Relaxed structures: Pm-3m FeNi3(100) on P4/nmm Ta2Se(001)

1 cell of FeNi3(100) on 1 of Ta2Se(001), with [001] along [100]; the film is strained by −3.9% and −3.9% in the plane and +4.3% along its normal. The learned potential PET-MAD placed the film on the substrate, for up to three pairs of terminations. DFT then relaxed up to 6 Å on each side of the interface, with the rest of the substrate held and the rest of the film rigid, and the same atoms of each slab alone.

The interface (4 Fe, 12 Ni, 4 Se and 8 Ta atoms), relaxed in r2SCAN+rVV10:
28
Lattice="3.3664 0 0 0 3.3664 0 0 0 44.8" pbc="T T F"
Se 3.364 1.685 6.602
Ta 1.68 3.363 7.811
Ta 0.001 1.684 9.413
Ta 1.683 0 10.932
Ta 0 1.683 12.559
Se 1.683 0 13.772
Se 0 1.683 16.549
Ta 1.683 0 17.762
Ta 0 1.683 19.389
Ta 1.682 0 20.909
Ta 3.364 1.683 22.586
Se 1.68 0 23.712
Ni 3.363 0 25.432
Ni 1.68 1.683 25.432
Fe 3.362 1.683 27.235
Ni 1.679 0 27.269
Ni 3.362 0 29.075
Ni 1.679 1.683 29.075
Ni 1.679 0 30.894
Fe 3.362 1.683 30.894
Ni 3.362 0 32.722
Ni 1.679 1.683 32.722
Ni 1.679 0 34.55
Fe 3.362 1.683 34.55
Ni 3.362 0 36.379
Ni 1.679 1.683 36.379
Ni 1.679 0 38.207
Fe 3.362 1.683 38.207

The strained slab of Pm-3m FeNi3(100) alone (4 Fe and 12 Ni atoms), relaxed in r2SCAN+rVV10:
16
Lattice="3.3664 0 0 0 3.3664 0 0 0 25.92" pbc="T T F"
Ni 3.365 0 6.609
Ni 1.682 1.683 6.609
Ni 1.682 0 8.404
Fe 3.365 1.683 8.35
Ni 3.365 0 10.216
Ni 1.682 1.683 10.216
Ni 1.682 0 12.046
Fe 3.365 1.684 12.046
Ni 3.365 0 13.874
Ni 1.682 1.684 13.874
Ni 1.682 0 15.702
Fe 3.365 1.684 15.702
Ni 3.365 0 17.531
Ni 1.682 1.684 17.531
Ni 1.682 0 19.359
Fe 3.365 1.684 19.359

The interface (4 Fe, 12 Ni, 4 Se and 8 Ta atoms), relaxed in r2SCAN+rVV10:
28
Lattice="3.3664 0 0 0 3.3664 0 0 0 46.08" pbc="T T F"
Se 3.364 1.685 6.921
Ta 1.68 3.363 8.13
Ta 0.001 1.684 9.732
Ta 1.683 0 11.251
Ta 0 1.683 12.878
Se 1.683 0 14.091
Se 0 1.683 16.868
Ta 1.683 0 18.081
Ta 0 1.683 19.708
Ta 1.683 0 21.219
Ta 3.365 1.683 22.886
Se 1.683 0 24.063
Fe 1.64 0.003 26.447
Ni 3.323 1.686 26.562
Ni 3.323 0.003 28.304
Ni 1.64 1.686 28.304
Fe 1.64 0.003 30.108
Ni 3.323 1.686 30.13
Ni 3.323 0.003 31.947
Ni 1.639 1.686 31.947
Fe 1.639 0.003 33.776
Ni 3.323 1.686 33.776
Ni 3.323 0.003 35.604
Ni 1.639 1.686 35.604
Fe 1.639 0.003 37.432
Ni 3.323 1.686 37.432
Ni 3.323 0.003 39.261
Ni 1.639 1.686 39.261

The strained slab of Pm-3m FeNi3(100) alone (4 Fe and 12 Ni atoms), relaxed in r2SCAN+rVV10:
16
Lattice="3.3664 0 0 0 3.3664 0 0 0 25.92" pbc="T T F"
Fe 1.638 0.003 6.476
Ni 3.321 1.687 6.668
Ni 3.321 0.003 8.396
Ni 1.638 1.687 8.396
Fe 1.638 0.004 10.201
Ni 3.321 1.687 10.229
Ni 3.321 0.004 12.046
Ni 1.638 1.687 12.046
Fe 1.638 0.004 13.874
Ni 3.321 1.687 13.874
Ni 3.321 0.004 15.702
Ni 1.638 1.687 15.702
Fe 1.638 0.004 17.531
Ni 3.321 1.687 17.531
Ni 3.321 0.004 19.359
Ni 1.638 1.687 19.359
